Relaxed structures: Cmcm BaZnOS(001) on Pmn21 AgCd2GaS4(010)

4 cells of BaZnOS(001) on 2 of AgCd2GaS4(010), with [100] along [100]; the film is strained by +3.5% and +3.0% in the plane and −0.9% along its normal. The learned potential PET-MAD placed the film on the substrate, for up to three pairs of terminations. DFT then relaxed up to 6 Å on each side of the interface, with the rest of the substrate held and the rest of the film rigid, and the same atoms of each slab alone.

The interface (16 Ag, 24 Ba, 32 Cd, 16 Ga, 24 O, 88 S and 24 Zn atoms), relaxed in r2SCAN+rVV10:
224
Lattice="0 8.1352 0 -13.2182 0 0 0 0 60.48" pbc="T T F"
S -7.181 2.192 7.276
S -0.572 2.192 7.276
S -7.184 5.959 7.287
S -0.575 5.959 7.287
Cd -9.462 2.042 8.052
Cd -2.853 2.042 8.052
Cd -9.466 6.091 8.059
Cd -2.857 6.091 8.059
S -10.879 4.066 8.329
S -4.269 4.066 8.329
Ga -13.192 4.073 8.355
Ga -6.583 4.073 8.355
Ag -6.689 0.011 8.481
Ag -0.08 0.011 8.481
S -10.696 0.002 8.79
S -4.087 0.002 8.79
S -7.316 4.068 10.578
S -0.707 4.068 10.578
Ag -9.873 4.065 10.69
Ag -3.264 4.065 10.69
Ga -9.904 0 10.928
S -7.627 0 10.911
Ga -3.295 0 10.928
S -1.018 0 10.911
S -10.651 1.896 11.908
S -4.042 1.896 11.908
Cd -13.188 2.056 11.915
Cd -6.579 2.056 11.915
Cd -13.188 6.079 11.915
Cd -6.579 6.079 11.915
S -10.651 6.239 11.908
S -4.042 6.239 11.908
Cd -9.883 2.011 14.331
Cd -3.274 2.011 14.331
S -7.346 2.171 14.338
S -0.737 2.171 14.338
S -7.346 5.964 14.338
S -0.737 5.964 14.338
Cd -9.883 6.124 14.331
Cd -3.274 6.124 14.331
S -10.932 4.068 15.348
S -4.323 4.068 15.348
Ga -13.207 4.068 15.36
Ga -6.598 4.068 15.36
Ag -13.21 0 15.462
Ag -6.601 0 15.462
S -10.676 0 15.646
S -4.067 0 15.646
S -7.371 4.068 17.503
S -0.762 4.068 17.503
Ag -9.906 4.068 17.687
Ag -3.297 4.068 17.687
Ga -9.902 0 17.788
S -7.627 0 17.8
Ga -3.293 0 17.788
S -1.018 0 17.8
S -10.651 1.896 18.81
S -4.042 1.896 18.81
Cd -13.188 2.056 18.818
Cd -6.579 2.056 18.818
Cd -13.188 6.079 18.818
Cd -6.579 6.079 18.818
S -10.651 6.239 18.81
S -4.042 6.239 18.81
Cd -9.883 2.011 21.233
Cd -3.274 2.011 21.233
S -7.346 2.171 21.241
S -0.737 2.171 21.241
S -7.346 5.964 21.241
S -0.737 5.964 21.241
Cd -9.883 6.124 21.233
Cd -3.274 6.124 21.233
Ga -13.207 4.068 22.263
S -10.932 4.068 22.25
Ga -6.598 4.068 22.263
S -4.323 4.068 22.25
Ag -13.21 0 22.364
Ag -6.601 0 22.364
S -10.676 0 22.548
S -4.067 0 22.548
S -7.371 4.068 24.405
S -0.762 4.068 24.405
Ag -9.906 4.068 24.589
Ag -3.297 4.068 24.589
Ga -9.902 0 24.69
S -7.627 0 24.703
Ga -3.293 0 24.69
S -1.018 0 24.703
S -10.651 1.896 25.712
S -4.042 1.896 25.712
Cd -13.188 2.056 25.72
Cd -6.579 2.056 25.72
Cd -13.188 6.079 25.72
Cd -6.579 6.079 25.72
S -10.651 6.239 25.712
S -4.042 6.239 25.712
Cd -9.871 2.069 28.117
S -0.759 2.091 28.141
S -7.353 2.266 28.127
S -0.763 5.97 28.128
S -7.327 6.073 28.114
Cd -3.311 6.063 28.145
Cd -9.863 6.166 28.125
Cd -3.325 1.916 28.16
Ga -0.051 4.034 29.075
S -10.982 4.114 29.105
Ga -6.592 4.172 29.134
Ag -6.476 0.097 29.194
S -4.314 4 29.181
S -10.709 0.056 29.392
Ag -0.056 8.086 29.44
S -3.973 8.038 29.556
S -0.852 4.026 31.235
S -7.37 4.36 31.25
Ag -9.905 4.259 31.437
Ga -9.819 0.22 31.486
S -7.564 0.365 31.494
Ag -3.532 3.641 31.64
Ga -3.307 7.805 31.773
S -0.983 7.944 31.831
Cd -12.96 1.922 31.944
Cd -12.69 5.967 31.945
Cd -6.422 6.431 32.449
Cd -6.345 2.394 32.462
S -10.604 2.074 32.573
S -3.942 5.869 32.72
S -10.421 6.486 32.673
S -3.942 1.507 32.908
S -6.416 3.127 34.854
S -6.495 7.131 34.893
Zn -5.013 1.007 35.056
Zn -5.118 5.182 35.129
Ba -9.213 0.843 35.25
Ba -9.195 4.929 35.258
O -10.296 2.934 36.404
O -10.301 6.991 36.428
O -4.199 0.97 36.709
O -4.18 5.065 36.705
Zn -2.573 0.974 37.835
S -1.32 3.009 37.808
Zn -2.567 5.052 37.839
S -1.31 7.079 37.818
S -7.895 0.941 38.029
Ba -11.912 0.978 38.001
Zn -9.145 2.966 37.985
Ba -5.171 3.015 38.002
Ba -11.906 5.05 38.003
S -7.893 5.001 38.03
Zn -9.137 7.037 37.995
Ba -5.182 7.088 38.027
O -10.468 2.989 39.429
O -10.456 7.056 39.441
O -3.679 0.965 39.544
O -3.678 5.035 39.545
S -12.875 0.965 40.986
Ba -8.97 0.967 40.986
Zn -5.038 0.961 40.986
Zn -11.647 2.994 40.986
S -6.266 2.998 40.986
Ba -2.361 3.001 40.986
S -12.875 5.032 40.986
Ba -8.97 5.034 40.986
Zn -5.038 5.028 40.986
Zn -11.647 7.062 40.986
S -6.266 7.066 40.986
Ba -2.361 7.068 40.986
O -3.768 0.97 42.496
O -10.377 3.003 42.496
O -3.768 5.037 42.496
O -10.377 7.071 42.496
Ba -11.784 0.972 44.005
S -7.878 0.979 44.004
Zn -2.494 0.979 44.005
Zn -9.103 3.013 44.005
Ba -5.175 3.005 44.005
S -1.269 3.012 44.004
Ba -11.784 5.039 44.005
S -7.878 5.046 44.004
Zn -2.494 5.047 44.005
Zn -9.103 7.08 44.005
Ba -5.175 7.073 44.005
S -1.269 7.08 44.004
O -3.764 0.963 45.517
O -10.373 2.997 45.517
O -3.764 5.031 45.517
O -10.373 7.065 45.517
S -12.875 0.965 47.024
Ba -8.97 0.967 47.024
Zn -5.038 0.961 47.024
Zn -11.647 2.994 47.024
S -6.266 2.998 47.024
Ba -2.361 3.001 47.024
S -12.875 5.032 47.024
Ba -8.97 5.034 47.024
Zn -5.038 5.028 47.024
Zn -11.647 7.062 47.024
S -6.266 7.066 47.024
Ba -2.361 7.068 47.024
O -10.28 2.994 48.452
O -10.28 7.062 48.452
O -3.894 0.957 48.622
O -3.894 5.025 48.622
Ba -11.778 0.963 49.994
Zn -2.546 0.964 50.049
Ba -5.332 3 50.022
S -1.296 2.996 49.959
Ba -11.778 5.031 49.994
Zn -2.546 5.031 50.049
Ba -5.332 7.068 50.022
S -1.296 7.064 49.959
S -7.917 0.965 50.158
Zn -9.194 2.998 50.177
S -7.917 5.033 50.158
Zn -9.194 7.066 50.177
O -10.817 2.997 51.293
O -10.817 7.065 51.293
O -3.569 0.957 51.714
O -3.569 5.025 51.714
Zn -11.953 2.996 52.764
Ba -2.389 2.994 52.76
Zn -11.953 7.064 52.764
Ba -2.389 7.061 52.76
S -13.019 0.962 53.255
S -13.019 5.03 53.255

The strained slab of Cmcm BaZnOS(001) alone (24 Ba, 24 O, 24 S and 24 Zn atoms), relaxed in r2SCAN+rVV10:
96
Lattice="0 8.1352 0 -13.2182 0 0 0 0 32" pbc="T T F"
S -6.431 3.005 6.739
S -6.431 7.073 6.739
Ba -9.027 0.971 7.251
Zn -5.399 0.972 7.285
Ba -9.027 5.038 7.251
Zn -5.399 5.039 7.285
O -10.206 3.004 8.303
O -10.206 7.071 8.303
O -4.236 0.972 8.722
O -4.236 5.04 8.722
Zn -2.605 0.972 9.833
S -1.337 3.006 9.822
Zn -2.605 5.04 9.833
S -1.337 7.074 9.822
Ba -11.947 0.974 9.99
S -7.913 0.972 10.044
Zn -9.167 3.006 9.96
Ba -5.189 3.006 10.021
Ba -11.947 5.042 9.99
S -7.913 5.039 10.044
Zn -9.167 7.073 9.96
Ba -5.189 7.074 10.021
O -10.52 3.004 11.38
O -10.52 7.071 11.38
O -3.687 0.972 11.555
O -3.687 5.039 11.555
S -12.894 0.974 12.979
Ba -8.99 0.976 12.98
Zn -5.058 0.969 12.98
Zn -11.667 3.003 12.98
S -6.285 3.007 12.979
Ba -2.381 3.009 12.98
S -12.894 5.041 12.979
Ba -8.99 5.043 12.98
Zn -5.058 5.037 12.98
Zn -11.667 7.071 12.98
S -6.285 7.075 12.979
Ba -2.381 7.077 12.98
O -3.788 0.978 14.49
O -10.397 3.012 14.49
O -3.788 5.046 14.49
O -10.397 7.08 14.49
Ba -11.803 0.981 15.999
S -7.898 0.988 15.998
Zn -2.513 0.988 15.999
Zn -9.123 3.022 15.999
Ba -5.194 3.014 15.999
S -1.288 3.021 15.998
Ba -11.803 5.048 15.999
S -7.898 5.055 15.998
Zn -2.513 5.056 15.999
Zn -9.123 7.089 15.999
Ba -5.194 7.082 15.999
S -1.288 7.089 15.998
O -3.783 0.972 17.511
O -10.392 3.006 17.511
O -3.783 5.04 17.511
O -10.392 7.074 17.511
S -12.894 0.974 19.018
Ba -8.99 0.976 19.018
Zn -5.058 0.969 19.018
Zn -11.667 3.003 19.018
S -6.285 3.007 19.018
Ba -2.381 3.009 19.018
S -12.894 5.041 19.018
Ba -8.99 5.043 19.018
Zn -5.058 5.037 19.018
Zn -11.667 7.071 19.018
S -6.285 7.075 19.018
Ba -2.381 7.077 19.018
O -10.299 3.003 20.445
O -10.299 7.071 20.445
O -3.913 0.966 20.616
O -3.913 5.033 20.616
Ba -11.798 0.972 21.987
Zn -2.565 0.972 22.042
Ba -5.352 3.009 22.016
S -1.316 3.005 21.953
Ba -11.798 5.04 21.987
Zn -2.565 5.04 22.042
Ba -5.352 7.077 22.016
S -1.316 7.073 21.953
S -7.937 0.974 22.151
Zn -9.214 3.007 22.17
S -7.937 5.042 22.151
Zn -9.214 7.074 22.17
O -10.837 3.006 23.286
O -10.837 7.074 23.286
O -3.589 0.966 23.708
O -3.589 5.034 23.708
Zn -11.973 3.005 24.757
Ba -2.408 3.003 24.753
Zn -11.973 7.073 24.757
Ba -2.408 7.07 24.753
S -13.039 0.971 25.249
S -13.039 5.039 25.249
